Relaxed structures from a DFT study of these cases:
- a Si dangling bond (backed by three O) with added H near the interface of SiO2 on Si(001)
- a Si dangling bond (backed by three O) near the interface of SiO2 on Si(001)

They can include metastable forms and reference structures, such as a clean host or a free molecule. Learned potentials proposed many of the starting structures, and made any amorphous part.

A periodic cell (H7O86Si166, net moment 1 μB), relaxed in r2SCAN:
259
Lattice="12.1738 0 0 0 12.1738 0 -0.3008 0.1299 29.8115" pbc="T T T"
O 5.971 6.07 0.091
Si 9.346 11.242 0.141
O 3.796 1.396 0.167
Si 2.452 8.944 0.428
Si 2.255 0.92 0.544
O 10.418 10.093 0.488
Si 11.725 7.685 0.637
Si 7.102 10.565 0.647
Si 5.275 1.917 0.685
Si 11.899 3.909 0.73
Si 4.487 5.556 0.651
Si 7.45 6.613 0.698
Si 9.553 3.288 0.888
O 9.873 0.324 0.992
Si 2.316 10.982 1.687
Si 3.513 7.337 1.837
Si 6.1 0.086 1.928
Si 1.113 2.436 1.944
Si 7.195 8.588 1.945
Si 10.909 9.431 1.938
Si 8.408 4.959 2.045
Si 12.097 5.869 1.977
Si 4.82 3.731 2.064
Si 9.655 1.403 2.216
Si 0.511 10.419 3.172
Si 4.165 11.562 3.153
Si 2.917 3.136 3.311
Si 1.753 6.64 3.261
Si 5.319 8.008 3.252
Si 9.036 9.093 3.337
Si 7.801 0.692 3.432
Si 11.576 1.785 3.446
Si 6.636 4.28 3.416
Si 10.247 5.553 3.388
Si 1.122 8.549 4.548
Si 3.541 1.222 4.569
Si 5.988 6.178 4.649
Si 4.747 9.805 4.638
Si 10.878 3.679 4.696
Si 2.361 4.914 4.722
Si 8.436 10.965 4.672
Si 12.122 12.115 4.726
Si 7.202 2.481 4.795
Si 9.649 7.341 4.764
Si 1.776 0.612 6.024
Si 5.33 1.833 6.029
Si 4.196 5.528 6.043
Si 11.519 7.972 6.024
Si 2.927 9.155 5.982
Si 6.591 10.368 6.018
Si 9.064 3.073 6.082
Si 0.522 4.305 6.054
Si 7.798 6.733 6.066
Si 10.257 11.559 6.05
Si 9.667 1.23 7.402
Si 1.143 2.456 7.375
Si 4.775 3.677 7.383
Si 8.43 4.903 7.418
Si -0.073 6.138 7.394
Si 3.566 7.354 7.381
Si 7.203 8.56 7.411
Si 10.876 9.757 7.422
Si 2.355 10.967 7.383
Si 5.986 12.195 7.384
Si 7.822 0.638 8.74
Si 11.493 1.858 8.749
Si 2.957 3.078 8.745
Si 6.599 4.272 8.76
Si 10.271 5.521 8.753
Si 1.751 6.728 8.751
Si 5.388 7.937 8.77
Si 9.04 9.145 8.776
Si 0.529 10.394 8.761
Si 4.17 11.574 8.75
Si -0.074 0.053 10.123
Si 3.562 1.246 10.1
Si 7.232 2.46 10.12
Si 10.898 3.695 10.112
Si 2.372 4.901 10.117
Si 5.988 6.093 10.139
Si 9.638 7.305 10.139
Si 1.123 8.55 10.1
Si 4.784 9.765 10.121
Si 8.435 10.997 10.108
Si 1.747 0.661 11.488
Si 5.393 1.845 11.453
Si 9.063 3.103 11.47
Si 0.568 4.277 11.477
Si 4.17 5.496 11.526
Si 7.816 6.678 11.513
Si 11.479 7.925 11.462
Si 2.95 9.137 11.451
Si 6.609 10.395 11.467
Si 10.26 11.625 11.461
Si 9.684 1.299 12.826
Si -0.031 6.103 12.815
Si 7.188 8.548 12.792
Si 10.833 9.766 12.775
Si 2.335 10.962 12.776
Si 5.999 12.223 12.833
Si 1.188 2.484 12.896
Si 4.809 3.638 12.851
Si 8.451 4.865 12.923
Si 3.535 7.346 12.862
Si 8.989 9.196 14.128
Si 0.5 10.325 14.099
Si 4.145 11.55 14.14
Si 7.834 0.746 14.168
Si 11.502 1.901 14.222
Si 10.361 5.513 14.197
Si 5.378 7.977 14.177
Si 3.054 3.009 14.291
Si 6.582 4.224 14.282
Si 1.738 6.697 14.26
Si 9.723 7.403 15.447
Si 8.373 11.065 15.445
Si -0.096 12.153 15.431
Si 5.987 6.16 15.5
Si 3.594 1.103 15.637
Si 10.933 3.713 15.645
Si 2.51 4.889 15.605
Si 1.052 8.548 15.569
Si 4.776 9.781 15.565
Si 7.163 2.395 15.753
Si 7.952 6.581 16.664
Si 10.281 11.44 16.73
Si 1.781 0.1 16.814
Si 2.829 9.358 16.83
Si 6.446 10.927 16.785
Si 8.903 3.553 16.893
Si 0.693 4.323 16.932
Si 11.25 8.473 16.893
Si 5.552 1.049 16.996
Si 4.312 5.568 17.02
O 8.312 5.064 17.179
O 10.734 9.965 17.29
O 2.327 10.824 17.357
O 0.42 5.781 17.619
H 4.801 4.362 17.756
H 10.033 0.154 17.901
O 7.847 7.611 17.933
O 1.276 0.768 18.221
O 1.049 3.365 18.221
O 3.062 8.429 18.185
O 6.894 10.162 18.193
O 9.257 3.095 18.441
O 11.347 7.85 18.41
Si 4.14 7.3 18.645
Si 11.728 6.356 18.844
Si 7.022 8.672 18.811
Si 1.603 2.1 19.047
O 10.4 5.468 19.03
O 5.53 8.078 18.984
Si 4.63 1.361 19.189
O 3.21 2.194 19.268
Si 9.681 4.148 19.598
O 4.368 12.039 19.823
O 3.719 6.717 20.137
O 5.638 2.154 20.202
O 0.435 6.361 20.187
O 7.819 8.805 20.22
O 0.803 1.978 20.464
O 10.746 3.406 20.54
O 8.414 4.632 20.453
H 2.15 11.028 20.569
O 6.092 5.742 20.805
Si 3.482 11.401 21.037
O 8.02 1.509 21.121
H 2.458 7.95 21.1
O 8.703 11.151 21.116
O 10.615 0.851 21.168
Si 11.555 2.196 21.181
Si 4.714 6.365 21.381
Si 6.55 2.06 21.522
Si 7.286 4.943 21.534
Si 8.102 9.698 21.523
Si 9.111 0.442 21.615
Si 0.575 6.962 21.665
O 4.211 10.104 21.676
O 1.792 8.013 21.795
O 6.733 3.542 22.148
O 11.392 7.739 22.078
O 3.351 0.345 22.215
O 5.071 7.703 22.208
O 4.021 5.239 22.312
O 6.723 9.835 22.342
O 9.2 9.054 22.511
O 5.875 1.091 22.649
O 0.75 5.681 22.645
Si 5.23 9.263 22.589
O 11.795 2.614 22.738
O 7.817 5.859 22.768
Si 4.342 1.138 23.204
O 3.896 2.684 23.177
O 9.97 4.537 23.24
Si 10.401 8.268 23.212
O 9.074 0.471 23.263
Si 3.894 4.238 23.571
Si 11.046 3.511 23.854
Si 8.98 5.661 23.872
H 11.297 11.514 23.876
O 9.802 7.041 24.09
Si 1.095 5.324 24.172
O 11.227 9.275 24.228
O 4.961 9.433 24.189
O 2.472 4.518 24.276
O 11.333 0.15 24.426
Si 9.778 0.948 24.601
O 4.243 0.446 24.679
O -0.059 4.322 24.745
O 5.059 4.509 24.67
O 10.197 2.467 24.782
O 1.157 6.692 25.012
O 1.697 11.918 25.014
O 4.765 7.046 25.117
O 8.41 5.138 25.277
Si 5.405 8.494 25.44
O 7.033 8.481 25.594
Si 0.281 12.108 25.735
Si 4.94 5.617 25.85
Si 3.118 12.267 25.78
O 9.133 0.371 25.91
Si 11.124 9.347 25.868
O 9.544 9.385 26.118
O 11.853 10.748 26.346
O 0.282 1.323 26.55
Si 1.133 7.387 26.47
O 2.231 8.575 26.497
O 11.851 8.112 26.604
Si 8.017 9.244 26.639
O 2.875 1.409 26.694
O 6.278 5.774 26.726
Si 7.745 5.101 26.751
O 3.674 5.228 26.754
O 7.432 10.753 26.783
O 3.341 11.021 26.768
O 4.804 8.959 26.873
O 7.442 3.575 27.17
Si 8.264 12.072 27.203
Si 3.326 9.48 27.283
Si 1.554 1.948 27.472
O 1.734 3.56 27.6
O 1.398 6.219 27.57
O 7.282 1.065 27.679
Si 2.483 5.013 27.816
O 8.723 5.902 27.76
O 8.11 8.471 28.042
Si 7.273 2.527 28.389
O 9.301 11.699 28.367
Si 8.719 7.162 28.823
O 1.257 1.19 28.86
O 3.018 9.37 28.856
H -0.179 4.276 29.127
O 5.872 2.583 29.204
H 6.042 10.492 29.193
O 8.549 2.796 29.327
O 3.159 5.16 29.269
O 10.258 7.458 29.304
O 0.661 8.459 29.791

A periodic cell (H7O86Si166, charge -1), relaxed in r2SCAN:
259
Lattice="12.1738 0 0 0 12.1738 0 -0.3008 0.1299 29.8115" pbc="T T T"
O 0.983 8.328 0.014
O 5.99 6.07 0.109
O 3.835 1.373 0.224
Si 9.355 11.212 0.203
Si 2.479 8.965 0.384
Si 2.275 0.933 0.53
O 10.396 10.022 0.529
Si 4.494 5.562 0.63
Si 11.752 7.664 0.638
Si 5.316 1.911 0.693
Si 11.923 3.891 0.74
Si 7.485 6.606 0.67
Si 7.113 10.547 0.678
Si 9.579 3.252 0.898
O 9.921 0.221 1.144
Si 2.33 10.987 1.676
Si 3.536 7.351 1.818
Si 6.12 0.077 1.948
Si 1.131 2.426 1.962
Si 8.432 4.946 2.034
Si 12.121 5.853 1.986
Si 7.218 8.564 1.958
Si 10.924 9.392 1.964
Si 4.834 3.734 2.056
Si 9.676 1.387 2.263
Si 0.53 10.414 3.171
Si 4.175 11.56 3.155
Si 2.937 3.14 3.316
Si 1.783 6.641 3.256
Si 5.334 7.998 3.254
Si 6.652 4.278 3.407
Si 10.261 5.548 3.387
Si 9.049 9.074 3.362
Si 7.807 0.689 3.461
Si 11.601 1.791 3.475
Si 1.139 8.544 4.547
Si 3.553 1.219 4.57
Si 6.001 6.167 4.65
Si 4.76 9.8 4.634
Si 10.89 3.684 4.709
Si 2.38 4.917 4.723
Si 8.451 10.955 4.684
Si -0.037 12.104 4.732
Si 7.206 2.485 4.802
Si 9.662 7.324 4.778
Si 1.789 0.605 6.026
Si 5.336 1.83 6.032
Si 4.212 5.52 6.048
Si 11.536 7.963 6.025
Si 2.941 9.149 5.979
Si 6.601 10.362 6.02
Si 9.073 3.07 6.087
Si 0.537 4.308 6.054
Si 7.807 6.722 6.071
Si 10.272 11.55 6.055
Si 9.677 1.223 7.403
Si 1.151 2.452 7.374
Si 4.782 3.669 7.393
Si 8.436 4.894 7.427
Si -0.06 6.132 7.401
Si 3.577 7.347 7.385
Si 7.212 8.551 7.416
Si 10.889 9.748 7.424
Si 2.367 10.959 7.386
Si 5.993 12.188 7.386
Si 7.831 0.63 8.739
Si 11.502 1.852 8.747
Si 2.962 3.071 8.749
Si 6.606 4.262 8.768
Si 10.28 5.516 8.756
Si 1.764 6.72 8.757
Si 5.397 7.93 8.775
Si 9.051 9.136 8.776
Si 0.539 10.386 8.762
Si 4.179 11.565 8.754
Si -0.067 0.046 10.12
Si 3.567 1.236 10.098
Si 7.24 2.448 10.121
Si 10.905 3.685 10.112
Si 2.38 4.891 10.119
Si 5.994 6.084 10.14
Si 9.645 7.298 10.142
Si 1.131 8.542 10.099
Si 4.791 9.757 10.122
Si 8.443 10.989 10.104
Si 2.954 9.131 11.45
Si 1.752 0.651 11.487
Si 5.397 1.833 11.451
Si 9.07 3.093 11.471
Si 0.576 4.267 11.477
Si 4.177 5.485 11.527
Si 7.823 6.668 11.515
Si 11.487 7.918 11.464
Si 6.617 10.386 11.465
Si 10.267 11.618 11.458
Si 9.689 1.287 12.826
Si -0.026 6.091 12.813
Si 7.193 8.539 12.793
Si 10.84 9.761 12.773
Si 2.338 10.953 12.777
Si 6.002 12.211 12.832
Si 1.193 2.472 12.898
Si 4.813 3.626 12.853
Si 8.453 4.852 12.924
Si 3.537 7.339 12.858
Si 8.997 9.188 14.121
Si 0.505 10.319 14.1
Si 4.149 11.541 14.138
Si 7.836 0.736 14.16
Si 11.504 1.891 14.219
Si 10.367 5.493 14.19
Si 5.378 7.969 14.171
Si 3.058 2.998 14.292
Si 6.584 4.21 14.282
Si 1.743 6.686 14.253
Si 9.728 7.387 15.429
Si 8.377 11.056 15.438
Si -0.088 12.148 15.435
Si 5.976 6.149 15.49
Si 3.606 1.09 15.635
Si 10.935 3.697 15.648
Si 2.511 4.88 15.601
Si 1.053 8.534 15.562
Si 4.781 9.771 15.56
Si 7.159 2.375 15.749
Si 7.949 6.573 16.638
Si 10.284 11.432 16.731
Si 1.793 0.1 16.822
Si 2.833 9.339 16.825
Si 6.452 10.918 16.784
Si 8.896 3.535 16.892
Si 0.699 4.312 16.938
Si 11.25 8.449 16.887
Si 5.553 1.038 17.009
Si 4.308 5.554 17.02
O 8.291 5.045 17.113
O 10.736 9.946 17.25
O 2.326 10.808 17.325
O 0.403 5.773 17.593
H 4.8 4.325 17.71
H 10.036 0.141 17.9
O 7.858 7.615 17.885
O 1.304 0.769 18.218
O 1.088 3.348 18.193
O 3.059 8.398 18.16
O 6.906 10.146 18.17
O 9.228 3.083 18.426
O 11.338 7.828 18.391
Si 4.145 7.284 18.654
Si 11.703 6.327 18.837
Si 7.039 8.656 18.803
O 5.539 8.067 18.914
O 10.361 5.449 18.952
Si 1.627 2.098 19.07
Si 4.644 1.333 19.222
O 3.243 2.199 19.244
Si 9.69 4.124 19.598
O 4.326 12.002 19.779
O 3.743 6.715 20.139
O 5.696 2.078 20.193
O 0.41 6.312 20.165
O 7.829 8.757 20.194
O 10.823 3.412 20.449
O 8.425 4.608 20.445
O 0.835 1.986 20.466
H 2.136 11.004 20.583
O 6.108 5.725 20.782
O 8.748 11.119 20.923
Si 3.461 11.402 21.047
O 10.63 0.874 21.081
H 2.435 7.966 21.069
O 8.062 1.451 21.15
Si 11.567 2.193 21.192
Si 4.754 6.371 21.389
Si 6.602 1.991 21.547
Si 7.288 4.904 21.532
Si 8.153 9.718 21.466
Si 9.177 0.351 21.626
Si 0.555 6.959 21.641
O 1.698 8.099 21.673
O 4.215 10.123 21.688
O 6.721 3.505 22.112
O 11.332 7.64 22.054
O 3.342 0.4 22.158
O 5.113 7.732 22.169
O 4.055 5.269 22.33
O 6.751 9.876 22.253
O 9.22 9.056 22.458
O 5.85 1.054 22.64
O 0.878 5.708 22.606
Si 5.281 9.294 22.566
O 11.809 2.696 22.699
O 7.792 5.818 22.766
O 9.148 0.177 23.195
Si 4.323 1.155 23.198
O 3.924 2.717 23.168
O 10.034 4.617 23.187
Si 10.394 8.261 23.205
Si 3.92 4.26 23.591
Si 11.037 3.52 23.87
Si 8.989 5.654 23.851
O 9.719 7.075 24.085
Si 1.121 5.345 24.154
O 11.286 9.179 24.195
O 5.034 9.45 24.165
O 2.511 4.559 24.304
O 11.161 0.434 24.434
Si 9.509 1.06 24.596
H 8.106 1.637 24.588
O 4.168 0.464 24.657
O -0.034 4.369 24.71
O 5.086 4.549 24.685
O 10.159 2.605 24.807
O 1.584 12.129 24.923
O 1.156 6.719 24.99
O 4.805 7.093 25.165
O 8.414 5.134 25.264
Si 0.065 0.128 25.534
Si 5.448 8.55 25.451
O 7.068 8.505 25.623
Si 2.975 0.16 25.717
Si 11.184 9.452 25.8
Si 4.97 5.65 25.868
O 9.333 0.286 26.057
O 9.596 9.395 26.097
O 11.894 10.838 26.238
Si 1.125 7.421 26.44
O 2.295 8.534 26.473
O 0.256 1.398 26.594
O 11.895 8.212 26.609
Si 8.091 9.27 26.63
O 2.869 1.443 26.716
Si 7.775 5.082 26.733
O 3.206 11.052 26.683
O 3.707 5.266 26.784
O 6.311 5.769 26.753
O 4.819 9.079 26.854
O 7.478 10.746 26.871
O 7.472 3.575 27.21
Si 3.306 9.54 27.218
Si 8.349 12.073 27.219
Si 1.516 1.972 27.443
O 1.74 3.593 27.629
O 1.392 6.248 27.556
O 7.311 1.032 27.729
Si 2.476 5.042 27.795
O 8.762 5.87 27.763
O 8.181 8.464 28.037
Si 7.315 2.496 28.386
O 9.301 11.714 28.481
Si 8.76 7.147 28.785
O 3.01 9.424 28.82
O 1.274 1.259 28.893
H -0.149 4.264 29.145
O 5.924 2.584 29.245
H 6.044 10.465 29.235
O 3.147 5.199 29.274
O 10.287 7.409 29.337
O 8.583 2.754 29.359

A periodic cell (H7O86Si166, charge -1), relaxed in r2SCAN:
259
Lattice="12.1738 0 0 0 12.1738 0 -0.3008 0.1299 29.8115" pbc="T T T"
O 0.986 8.334 0.016
O 5.989 6.077 0.11
Si 9.377 11.26 0.107
O 3.841 1.4 0.213
Si 2.486 8.952 0.394
Si 2.29 0.936 0.535
O 10.433 10.096 0.479
Si 4.502 5.554 0.639
Si 11.744 7.687 0.631
Si 7.134 10.57 0.624
Si 5.324 1.942 0.676
Si 11.929 3.915 0.727
Si 7.48 6.625 0.664
Si 9.577 3.292 0.882
O 9.896 0.302 1.03
Si 2.347 10.988 1.672
Si 3.535 7.343 1.824
Si 6.137 0.092 1.911
Si 1.135 2.441 1.948
Si 7.219 8.594 1.931
Si 10.923 9.441 1.922
Si 8.431 4.972 2.031
Si 12.118 5.875 1.981
Si 4.845 3.74 2.071
Si 9.677 1.407 2.218
Si 4.195 11.569 3.139
Si 5.341 8.013 3.24
Si 0.535 10.425 3.158
Si 2.939 3.145 3.314
Si 1.781 6.644 3.258
Si 9.054 9.099 3.33
Si 7.819 0.696 3.432
Si 11.599 1.79 3.449
Si 6.664 4.288 3.411
Si 10.263 5.558 3.385
Si 1.137 8.553 4.54
Si 3.559 1.222 4.561
Si 6.005 6.182 4.643
Si 4.765 9.809 4.626
Si 10.889 3.683 4.695
Si 2.378 4.92 4.722
Si 8.453 10.966 4.668
Si -0.036 12.113 4.72
Si 7.216 2.485 4.79
Si 9.663 7.346 4.758
Si 1.791 0.61 6.018
Si 5.342 1.835 6.023
Si 0.533 4.307 6.048
Si 4.213 5.53 6.041
Si 11.533 7.972 6.018
Si 2.941 9.159 5.971
Si 6.605 10.37 6.012
Si 10.272 11.557 6.046
Si 9.076 3.073 6.081
Si 7.812 6.737 6.061
Si 9.676 1.227 7.4
Si 1.15 2.453 7.37
Si 4.782 3.676 7.385
Si 8.436 4.902 7.416
Si -0.066 6.135 7.393
Si 3.574 7.354 7.379
Si 7.211 8.559 7.411
Si 10.884 9.755 7.419
Si 2.363 10.964 7.383
Si 5.992 12.194 7.382
Si 7.829 0.634 8.737
Si 11.5 1.854 8.747
Si 2.962 3.075 8.744
Si 6.606 4.269 8.762
Si 10.276 5.519 8.752
Si 1.759 6.724 8.751
Si 5.394 7.936 8.771
Si 9.047 9.141 8.775
Si 0.534 10.39 8.76
Si 4.177 11.569 8.751
Si -0.075 0.047 10.121
Si 3.563 1.24 10.097
Si 7.235 2.453 10.119
Si 10.898 3.687 10.111
Si 2.372 4.894 10.116
Si 5.988 6.088 10.137
Si 9.638 7.3 10.14
Si 1.123 8.544 10.098
Si 4.786 9.761 10.123
Si 8.435 10.992 10.106
Si 2.947 9.131 11.449
Si 1.744 0.653 11.487
Si 5.393 1.836 11.452
Si 9.063 3.096 11.474
Si 0.567 4.269 11.479
Si 4.17 5.487 11.525
Si 7.815 6.671 11.516
Si 11.478 7.918 11.465
Si 6.611 10.388 11.471
Si 10.257 11.619 11.463
Si 9.675 1.288 12.831
Si -0.039 6.091 12.82
Si 7.186 8.539 12.8
Si 10.828 9.758 12.776
Si 2.328 10.953 12.777
Si 5.993 12.213 12.839
Si 1.181 2.472 12.9
Si 4.805 3.627 12.855
Si 8.442 4.854 12.929
Si 3.527 7.338 12.859
Si 8.99 9.184 14.134
Si 0.495 10.312 14.099
Si 4.134 11.542 14.143
Si 7.825 0.737 14.175
Si 11.489 1.889 14.225
Si 10.352 5.497 14.202
Si 5.366 7.968 14.174
Si 3.048 2.996 14.292
Si 6.572 4.212 14.291
Si 1.733 6.683 14.259
Si 8.363 11.053 15.45
Si -0.108 12.137 15.432
Si 5.962 6.151 15.499
Si 9.718 7.387 15.454
Si 3.585 1.089 15.643
Si 2.499 4.871 15.605
Si 1.041 8.531 15.568
Si 4.761 9.768 15.561
Si 10.914 3.694 15.655
Si 7.139 2.377 15.767
Si 7.928 6.585 16.66
Si 10.274 11.417 16.742
Si 1.767 0.092 16.822
Si 2.817 9.334 16.836
Si 6.426 10.918 16.784
Si 8.874 3.544 16.909
Si 0.681 4.305 16.937
Si 11.251 8.437 16.917
Si 5.525 1.033 17.028
Si 4.291 5.554 17.026
O 8.273 5.055 17.13
O 10.731 9.936 17.268
O 2.316 10.808 17.333
O 0.4 5.773 17.576
H 4.787 4.321 17.709
H 10.032 0.133 17.909
O 7.824 7.628 17.904
O 1.252 0.761 18.21
O 1.048 3.342 18.204
O 3.035 8.391 18.169
O 6.862 10.152 18.174
O 9.204 3.096 18.445
O 11.368 7.819 18.418
Si 4.115 7.273 18.673
Si 7 8.669 18.825
Si 11.73 6.31 18.855
O 5.504 8.066 18.934
O 10.383 5.436 18.955
Si 1.575 2.082 19.072
Si 4.598 1.317 19.25
O 3.189 2.168 19.259
Si 9.665 4.146 19.613
O 4.3 11.992 19.839
O 3.712 6.674 20.141
O 5.621 2.112 20.219
O 0.467 6.231 20.16
O 7.782 8.803 20.209
O 8.405 4.661 20.444
O 0.775 1.965 20.468
O 10.758 3.394 20.49
H 2.027 11.144 20.589
O 6.08 5.728 20.84
O 10.582 0.848 21.138
O 8.003 1.429 21.082
Si 3.375 11.412 21.08
Si 11.517 2.177 21.203
H 2.268 8.028 21.159
O 8.71 11.092 21.168
Si 4.701 6.348 21.412
Si 6.575 2.026 21.533
Si 7.302 4.951 21.574
Si 8.013 9.676 21.569
Si 9.111 0.389 21.664
Si 0.451 6.849 21.671
O 3.98 10.057 21.724
O 1.553 8.031 21.799
O 11.158 7.352 22.007
O 6.762 3.517 22.125
H 10.915 9.663 22.148
O 6.523 9.971 22.143
O 3.348 0.388 22.221
O 5.016 7.72 22.191
O 4.008 5.24 22.357
O 0.851 5.602 22.639
Si 5.13 9.29 22.562
O 5.874 1.088 22.665
O 11.747 2.644 22.729
O 8.822 8.857 22.655
O 7.813 5.863 22.792
Si 10.444 8.507 23
Si 4.35 1.147 23.23
O 3.908 2.693 23.209
O 10.015 4.645 23.211
O 9.029 0.525 23.277
Si 3.889 4.239 23.623
Si 10.987 3.542 23.854
Si 9.064 5.822 23.85
O 9.819 7.19 24.077
Si 1.087 5.286 24.193
O 4.976 9.437 24.179
O 11.376 9.104 24.288
O 2.487 4.51 24.362
O 11.3 0.249 24.486
Si 9.852 0.949 24.591
O 4.257 0.44 24.692
O 10.072 2.542 24.738
O 5.077 4.509 24.7
O -0.064 4.284 24.755
O 1.129 6.648 25.048
O 1.7 11.995 24.969
O 4.834 7.053 25.13
O 8.482 5.21 25.259
Si 5.453 8.517 25.431
O 7.074 8.52 25.59
Si 0.221 12.139 25.623
Si 11.209 9.349 25.848
Si 3.089 12.269 25.761
O 9.061 0.469 25.898
Si 4.993 5.628 25.867
O 9.619 9.459 26.151
O -0.227 10.746 26.341
Si 1.12 7.369 26.485
O 2.283 8.504 26.492
O 0.328 1.313 26.577
Si 8.096 9.27 26.604
O 2.929 1.389 26.737
Si 7.816 5.098 26.703
O 6.336 5.756 26.745
O 11.889 8.137 26.727
O 3.311 11.002 26.738
O 3.739 5.263 26.805
O 7.465 10.755 26.833
O 4.835 8.981 26.864
O 7.514 3.565 27.147
Si 3.335 9.468 27.237
Si 8.283 12.104 27.177
Si 1.573 1.931 27.447
O 1.782 3.55 27.613
O 1.42 6.207 27.605
O 7.272 1.046 27.756
Si 2.51 5.008 27.809
O 8.767 5.857 27.79
O 8.159 8.46 28.011
Si 7.307 2.539 28.368
O 9.331 11.76 28.366
Si 8.751 7.157 28.779
O 3.04 9.37 28.837
O 1.289 1.229 28.889
H -0.137 4.283 29.133
O 5.915 2.646 29.223
H 6.039 10.481 29.198
O 8.574 2.804 29.339
O 3.171 5.14 29.293
O 10.272 7.436 29.337
